Relaxed structures: Fr5HF4

One point defect at a time was put into Fr5HF4: F vacancy; Fr vacancy (next to 4 F and 2 H). The perfect cell has 30 atoms. Its lattice was held, and the atoms relaxed.

Fr5HF4 (I4/m), relaxed in PBEsol:
{"group": "I4/m", "cell": {"a": 9.701, "c": 6.141}, "sites": [["F", "8h", 0.1026, 0.7001, 0], ["Fr", "2a", 0, 0, 0], ["Fr", "8h", 0.1039, 0.6943, 0.5], ["H", "2b", 0, 0, 0.5]]}

A neutral F vacancy in Fr5HF4 (I4/m), 30-atom cell, spin-polarized, relaxed in HSE06:
29
Lattice="0 9.9056 0 9.9056 0 0 -4.9528 -4.9528 -9.4015" pbc="T T T"
F -1.033 -2.968 -6.258
Fr 5.954 -1.934 -6.272
F 2.972 -1.004 -6.254
Fr 0.009 -0.021 -6.281
F -2.971 1.018 -6.327
Fr 3.909 1.947 -6.271
F 1.013 2.962 -6.253
Fr -1.898 3.936 -6.274
H 4.967 4.948 -6.251
Fr 1.912 5.989 -6.117
Fr 6.865 1.036 -3.285
H 0.014 -0.005 -3.151
Fr 3.055 -1.017 -3.128
F 3.92 1.985 -3.144
Fr 1.001 3.019 -3.129
F 7.925 3.949 -3.147
Fr 4.961 4.932 -3.12
F 1.982 5.971 -3.074
Fr -1.044 6.9 -3.13
F 5.966 7.915 -3.148
Fr 3.807 1.957 0
F 0.964 2.985 0
Fr 8.027 4.042 0
H 4.933 4.912 0
Fr 1.938 5.973 0
F 8.913 6.981 0
Fr 5.949 7.872 0
F 3.03 8.866 0
Fr 0.128 9.846 0

A neutral F vacancy in Fr5HF4 (I4/m), 30-atom cell, spin-polarized, relaxed in PBEsol:
29
Lattice="0 9.7011 0 9.7011 0 0 -4.8506 -4.8506 -9.2112" pbc="T T T"
F -2.908 0.993 -6.194
F -0.999 -2.908 -6.141
Fr 5.84 -1.899 -6.14
F 2.906 -0.992 -6.142
Fr 0.002 -0.009 -6.149
Fr 3.843 1.905 -6.14
F 0.994 2.907 -6.139
Fr -1.881 3.851 -6.141
H 4.861 4.847 -6.13
Fr 1.882 5.857 -6.006
Fr 6.732 1.006 -3.205
Fr 2.97 -0.999 -3.07
H 0.01 -0.004 -3.082
F 3.851 1.942 -3.07
Fr 0.99 2.952 -3.071
F 7.757 3.859 -3.069
Fr 4.853 4.841 -3.063
Fr -1.008 6.755 -3.071
F 5.844 7.757 -3.072
F 1.943 5.843 -3.017
Fr 3.73 1.917 0
F 0.938 2.92 0
Fr 7.847 3.965 0
H 4.829 4.821 0
Fr 1.903 5.849 0
F 8.73 6.845 0
Fr 5.826 7.699 0
F 2.96 8.688 0
Fr 0.125 9.658 0

A neutral F vacancy in Fr5HF4 (I4/m), 30-atom cell, spin-polarized, relaxed in r2SCAN:
29
Lattice="0 9.8256 0 9.8256 0 0 -4.9128 -4.9128 -9.3234" pbc="T T T"
F -2.946 1.012 -6.278
F -1.026 -2.943 -6.206
Fr 5.905 -1.916 -6.22
F 2.947 -0.998 -6.203
Fr 0.008 -0.02 -6.23
Fr 3.879 1.929 -6.219
F 1.007 2.937 -6.202
Fr -1.881 3.905 -6.222
H 4.926 4.908 -6.199
Fr 1.894 5.939 -6.062
Fr 6.807 1.027 -3.261
Fr 3.032 -1.008 -3.102
H 0.014 -0.005 -3.124
F 3.887 1.97 -3.117
Fr 0.993 2.997 -3.103
F 7.859 3.915 -3.12
Fr 4.921 4.893 -3.094
Fr -1.034 6.842 -3.104
F 5.92 7.85 -3.122
F 1.967 5.925 -3.045
Fr 3.773 1.939 0
F 0.953 2.961 0
Fr 7.963 4.015 0
H 4.891 4.867 0
Fr 1.92 5.924 0
F 8.842 6.93 0
Fr 5.901 7.806 0
F 3.01 8.791 0
Fr 0.132 9.767 0

A neutral Fr vacancy (next to 4 F and 2 H) in Fr5HF4 (I4/m), 30-atom cell, spin-polarized, relaxed in HSE06:
{"group": "I4/m", "cell": {"a": 9.906, "c": 18.803}, "sites": [["F", "8h", 0.1126, 0.6651, 0], ["F", "16i", 0.1022, 0.7004, 0.3322], ["Fr", "4e", 0, 0, 0.3411], ["Fr", "8h", 0.1277, 0.6817, 0.5], ["Fr", "16i", 0.1052, 0.6919, 0.1648], ["H", "2b", 0, 0, 0.5], ["H", "4e", 0, 0, 0.1888]]}

A neutral Fr vacancy (next to 4 F and 2 H) in Fr5HF4 (I4/m), 30-atom cell, spin-polarized, relaxed in PBEsol:
{"group": "I4/m", "cell": {"a": 9.701, "c": 18.422}, "sites": [["F", "8h", 0.108, 0.6669, 0], ["F", "16i", 0.1013, 0.7008, 0.3317], ["Fr", "4e", 0, 0, 0.3412], ["Fr", "8h", 0.1248, 0.687, 0.5], ["Fr", "16i", 0.1033, 0.6939, 0.1641], ["H", "2b", 0, 0, 0.5], ["H", "4e", 0, 0, 0.1872]]}

A neutral Fr vacancy (next to 4 F and 2 H) in Fr5HF4 (I4/m), 30-atom cell, spin-polarized, relaxed in r2SCAN:
{"group": "I4/m", "cell": {"a": 9.826, "c": 18.647}, "sites": [["F", "8h", 0.111, 0.6665, 0], ["F", "16i", 0.1023, 0.701, 0.332], ["Fr", "4e", 0, 0, 0.3409], ["Fr", "8h", 0.1264, 0.6842, 0.5], ["Fr", "16i", 0.1044, 0.6914, 0.1647], ["H", "2b", 0, 0, 0.5], ["H", "4e", 0, 0, 0.1849]]}
